Relaxed structures from a DFT study of these cases:
- Pt (Fm-3m)
- pseudomorphic Pt on bare ZrN(100)

They can include metastable forms and reference structures, such as a clean host or a free molecule. Learned potentials proposed many of the starting structures, and made any amorphous part.

Whole layers (N8PtZr8, net moment 0.8 μB), relaxed in r2SCAN+rVV10 with the first 4 atoms held:
17
Lattice="2.693 -1.7953 0 1.7953 2.693 0 0 0 38.1" pbc="T T F"
Zr 0 0 2
N 2.244 0.449 2
N 0 0 4.289
Zr 2.244 0.449 4.289
Zr 0 0 6.591
N 2.244 0.449 6.579
N 0 0 8.876
Zr 2.244 0.449 8.867
Zr 0 0 11.169
N 2.244 0.449 11.157
N 0 0 13.44
Zr 2.244 0.449 13.445
Zr 0 0 15.71
N 2.244 0.449 15.837
N 0 0 17.874
Zr 2.244 0.449 18.21
Pt 0 0 20.01

Whole layers (N8PtZr8), relaxed in r2SCAN+rVV10 with the first 4 atoms held:
17
Lattice="2.693 -1.7953 0 1.7953 2.693 0 0 0 38.1" pbc="T T F"
Zr 0 0 2
N 2.244 0.449 2
N 0 0 4.289
Zr 2.244 0.449 4.289
Zr 0 0 6.583
N 2.244 0.449 6.585
N 0 0 8.873
Zr 2.244 0.449 8.871
N 2.244 0.449 11.146
Zr 0 0 11.178
Zr 2.244 0.449 13.434
N 0 0 13.478
Zr 0 0 15.785
N 2.244 0.449 15.781
N 0 0 17.943
Zr 2.244 0.449 18.357
Pt 2.244 0.449 20.754

Whole layers (N8PtZr8), relaxed in r2SCAN+rVV10 with the first 4 atoms held:
17
Lattice="2.693 -1.7953 0 1.7953 2.693 0 0 0 38.1" pbc="T T F"
Zr 0 0 2
N 2.244 0.449 2
N 0 0 4.289
Zr 2.244 0.449 4.289
Zr 0 0 6.578
N 2.244 0.449 6.589
N 0 0 8.868
Zr 2.244 0.449 8.875
N 2.244 0.449 11.143
Zr 0 0 11.178
Zr 2.244 0.449 13.425
N 0 0 13.489
Zr 0 0 15.819
N 2.244 0.449 15.778
N 0 0 17.914
Zr 2.244 0.449 18.465
Pt 1.347 -0.898 20.553

Whole layers (N8PtZr8), relaxed in PBEsol with the first 4 atoms held:
17
Lattice="2.693 -1.7953 0 1.7953 2.693 0 0 0 38.1" pbc="T T F"
Zr 0 0 2
N 2.244 0.449 2
N 0 0 4.289
Zr 2.244 0.449 4.289
Zr 0 0 6.563
N 2.244 0.449 6.561
N 0 0 8.83
Zr 2.244 0.449 8.833
Zr 0 0 11.115
N 2.244 0.449 11.095
N 0 0 13.393
Zr 2.244 0.449 13.361
Zr 0 0 15.693
N 2.244 0.449 15.711
N 0 0 17.797
Zr 2.244 0.449 18.257
Pt 1.347 -0.898 20.367

Whole layers (N8PtZr8), relaxed in rev-vdW-DF2 with the first 4 atoms held:
17
Lattice="2.693 -1.7953 0 1.7953 2.693 0 0 0 38.1" pbc="T T F"
Zr 0 0 2
N 2.244 0.449 2
N 0 0 4.289
Zr 2.244 0.449 4.289
Zr 0 0 6.585
N 2.244 0.449 6.587
N 0 0 8.874
Zr 2.244 0.449 8.876
Zr 0 0 11.18
N 2.244 0.449 11.155
Zr 2.244 0.449 13.441
N 0 0 13.482
Zr 0 0 15.806
N 2.244 0.449 15.805
N 0 0 17.921
Zr 2.244 0.449 18.422
Pt 1.347 -0.898 20.553

Whole layers (N8PtZr8), relaxed in RPBE with the first 4 atoms held:
17
Lattice="2.693 -1.7953 0 1.7953 2.693 0 0 0 38.1" pbc="T T F"
Zr 0 0 2
N 2.244 0.449 2
N 0 0 4.289
Zr 2.244 0.449 4.289
Zr 0 0 6.617
N 2.244 0.449 6.62
N 0 0 8.934
Zr 2.244 0.449 8.937
N 2.244 0.449 11.241
Zr 0 0 11.271
N 0 0 13.608
Zr 2.244 0.449 13.556
N 2.244 0.449 15.937
Zr 0 0 15.976
N 0 0 18.11
Zr 2.244 0.449 18.672
Pt 1.347 -0.898 20.821

Whole layers (N8Pt2Zr8), relaxed in r2SCAN+rVV10 with the first 4 atoms held:
18
Lattice="2.693 -1.7953 0 1.7953 2.693 0 0 0 38.1" pbc="T T F"
Zr 0 0 2
N 2.244 0.449 2
N 0 0 4.289
Zr 2.244 0.449 4.289
Zr 0.001 0.001 6.592
N 2.245 0.449 6.58
N 0.001 0.001 8.871
Zr 2.245 0.45 8.87
Zr 0.001 0.002 11.161
N 2.246 0.451 11.169
N 0.002 0.002 13.43
Zr 2.246 0.451 13.462
Zr 0.002 0.003 15.741
N 2.247 0.452 15.838
N 0.002 0.003 17.907
Zr 2.247 0.454 18.196
Pt 1.36 -0.878 20.574
Pt 0.911 1.366 21.573

Whole layers (N8Pt2Zr8), relaxed in r2SCAN+rVV10 with the first 4 atoms held:
18
Lattice="2.693 -1.7953 0 1.7953 2.693 0 0 0 38.1" pbc="T T F"
Zr 0 0 2
N 2.244 0.449 2
N 0 0 4.289
Zr 2.244 0.449 4.289
Zr 0 0 6.589
N 2.244 0.449 6.582
N 0 0 8.876
Zr 2.244 0.449 8.869
Zr 0 0 11.175
N 2.244 0.449 11.152
Zr 2.244 0.449 13.438
N 0 0 13.455
Zr 0 0 15.721
N 2.244 0.449 15.816
N 0 0 17.878
Zr 2.244 0.449 18.2
Pt 0 0 19.937
Pt 2.244 0.449 21.439

Whole layers (N8Pt2Zr8), relaxed in r2SCAN+rVV10 with the first 4 atoms held:
18
Lattice="2.693 -1.7953 0 1.7953 2.693 0 0 0 38.1" pbc="T T F"
Zr 0 0 2
N 2.244 0.449 2
N 0 0 4.289
Zr 2.244 0.449 4.289
Zr 0 0 6.591
N 2.244 0.449 6.58
Zr 2.244 0.448 8.87
N 1.795 2.693 8.869
N 2.244 0.448 11.166
Zr 1.795 2.692 11.159
N 1.795 2.692 13.434
Zr 2.244 0.448 13.459
Zr 1.795 2.692 15.747
N 2.244 0.448 15.814
N 1.795 2.692 17.938
Zr 2.244 0.448 18.205
Pt 2.238 0.439 20.801
Pt 1.789 2.683 21.868

Whole layers (N8Pt2Zr8), relaxed in PBEsol with the first 4 atoms held:
18
Lattice="2.693 -1.7953 0 1.7953 2.693 0 0 0 38.1" pbc="T T F"
Zr 0 0 2
N 2.244 0.449 2
N 0 0 4.289
Zr 2.244 0.449 4.289
Zr 0 0 6.567
N 2.244 0.449 6.558
N 0 0 8.833
Zr 2.244 0.449 8.831
Zr 0 0 11.11
N 2.244 0.449 11.1
N 0 0 13.372
Zr 2.244 0.449 13.366
Zr 0 0 15.621
N 2.244 0.449 15.72
N 0 0 17.778
Zr 2.244 0.449 18.044
Pt 0 0 19.809
Pt 2.244 0.449 21.271

Whole layers (N8Pt2Zr8), relaxed in rev-vdW-DF2 with the first 4 atoms held:
18
Lattice="2.693 -1.7953 0 1.7953 2.693 0 0 0 38.1" pbc="T T F"
Zr 0 0 2
N 2.244 0.449 2
N 0 0 4.289
Zr 2.244 0.449 4.289
Zr 0 0 6.59
N 2.244 0.449 6.582
N 0 0 8.876
Zr 2.244 0.449 8.871
Zr 0 0 11.173
N 2.244 0.449 11.159
Zr 2.244 0.449 13.446
N 0 0 13.453
Zr 0 0 15.719
N 2.244 0.449 15.823
N 0 0 17.893
Zr 2.244 0.449 18.177
Pt 0 0 19.959
Pt 2.244 0.449 21.496

Whole layers (N8Pt2Zr8), relaxed in RPBE with the first 4 atoms held:
18
Lattice="2.693 -1.7953 0 1.7953 2.693 0 0 0 38.1" pbc="T T F"
Zr 0 0 2
N 2.244 0.449 2
N 0 0 4.289
Zr 2.244 0.449 4.289
Zr 0 0 6.626
N 2.244 0.449 6.614
N 0 0 8.938
Zr 2.244 0.449 8.931
N 2.244 0.449 11.25
Zr 0 0 11.263
N 0 0 13.568
Zr 2.244 0.449 13.565
Zr 0 0 15.863
N 2.244 0.449 15.972
N 0 0 18.07
Zr 2.244 0.449 18.362
Pt 0 0 20.169
Pt 2.244 0.449 21.77

Whole layers (N8Pt3Zr8, net moment 0.6 μB), relaxed in r2SCAN+rVV10 with the first 4 atoms held:
19
Lattice="2.693 -1.7953 0 1.7953 2.693 0 0 0 38.1" pbc="T T F"
Zr 0 0 2
N 2.244 0.449 2
N 0 0 4.289
Zr 2.244 0.449 4.289
Zr 0 0 6.587
N 2.244 0.449 6.582
N 0 0 8.873
Zr 2.244 0.449 8.87
Zr 2.692 -1.795 11.174
N 2.244 0.449 11.152
Zr 2.243 0.449 13.442
N 2.692 -1.795 13.463
Zr 2.692 -1.795 15.768
N 2.243 0.449 15.796
N 4.487 0.898 17.945
Zr 2.244 0.45 18.295
Pt 2.23 0.431 20.811
Pt 4.474 0.879 22.235
Pt 2.228 0.429 23.594

Whole layers (N8Pt3Zr8), relaxed in r2SCAN+rVV10 with the first 4 atoms held:
19
Lattice="2.693 -1.7953 0 1.7953 2.693 0 0 0 38.1" pbc="T T F"
Zr 0 0 2
N 2.244 0.449 2
N 0 0 4.289
Zr 2.244 0.449 4.289
Zr 0 0 6.591
N 2.244 0.449 6.58
Zr 2.244 0.449 8.868
N 1.795 2.693 8.873
N 2.244 0.448 11.159
Zr 1.795 2.693 11.165
Zr 2.244 0.448 13.447
N 1.795 2.692 13.434
Zr 1.795 2.692 15.695
N 2.244 0.448 15.828
N 4.487 0.897 17.892
Zr 2.243 0.448 18.136
Pt 1.795 2.692 19.955
Pt 2.244 0.448 21.567
Pt 1.795 2.692 22.727

Whole layers (N8Pt3Zr8), relaxed in PBEsol with the first 4 atoms held:
19
Lattice="2.693 -1.7953 0 1.7953 2.693 0 0 0 38.1" pbc="T T F"
Zr 0 0 2
N 2.244 0.449 2
N 0 0 4.289
Zr 2.244 0.449 4.289
Zr 0 0 6.567
N 2.244 0.449 6.558
N 0 0 8.83
Zr 2.244 0.449 8.831
Zr 0 0 11.104
N 2.244 0.449 11.101
N 0 0 13.362
Zr 2.244 0.449 13.365
Zr 0 0 15.603
N 2.244 0.449 15.721
N 0 0 17.79
Zr 2.244 0.449 17.992
Pt 0 0 19.826
Pt 2.244 0.449 21.398
Pt 0 0 22.563

Whole layers (N8Pt3Zr8), relaxed in rev-vdW-DF2 with the first 4 atoms held:
19
Lattice="2.693 -1.7953 0 1.7953 2.693 0 0 0 38.1" pbc="T T F"
Zr 0 0 2
N 2.244 0.449 2
N 0 0 4.289
Zr 2.244 0.449 4.289
N 2.243 0.447 6.581
Zr 1.794 2.691 6.591
Zr 2.242 0.446 8.872
N 1.793 2.69 8.875
N 2.241 0.444 11.164
Zr 1.792 2.688 11.168
N 1.791 2.687 13.443
Zr 2.24 0.442 13.451
Zr 1.79 2.685 15.705
N 2.239 0.441 15.831
N 1.79 2.684 17.906
Zr 2.239 0.44 18.14
Pt 1.789 2.683 19.983
Pt 2.237 0.438 21.612
Pt 1.788 2.682 22.848

Whole layers (N8Pt3Zr8), relaxed in RPBE with the first 4 atoms held:
19
Lattice="2.693 -1.7953 0 1.7953 2.693 0 0 0 38.1" pbc="T T F"
Zr 0 0 2
N 2.244 0.449 2
N 0 0 4.289
Zr 2.244 0.449 4.289
N 2.244 0.448 6.614
Zr 1.795 2.692 6.627
Zr 2.243 0.447 8.931
N 1.794 2.692 8.937
N 2.243 0.447 11.253
Zr 1.794 2.691 11.258
Zr 2.242 0.446 13.569
N 1.793 2.69 13.559
Zr 1.793 2.69 15.852
N 2.242 0.446 15.981
N 1.793 2.689 18.08
Zr 2.241 0.445 18.337
Pt 1.792 2.689 20.199
Pt 2.24 0.443 21.906
Pt 4.484 0.892 23.211
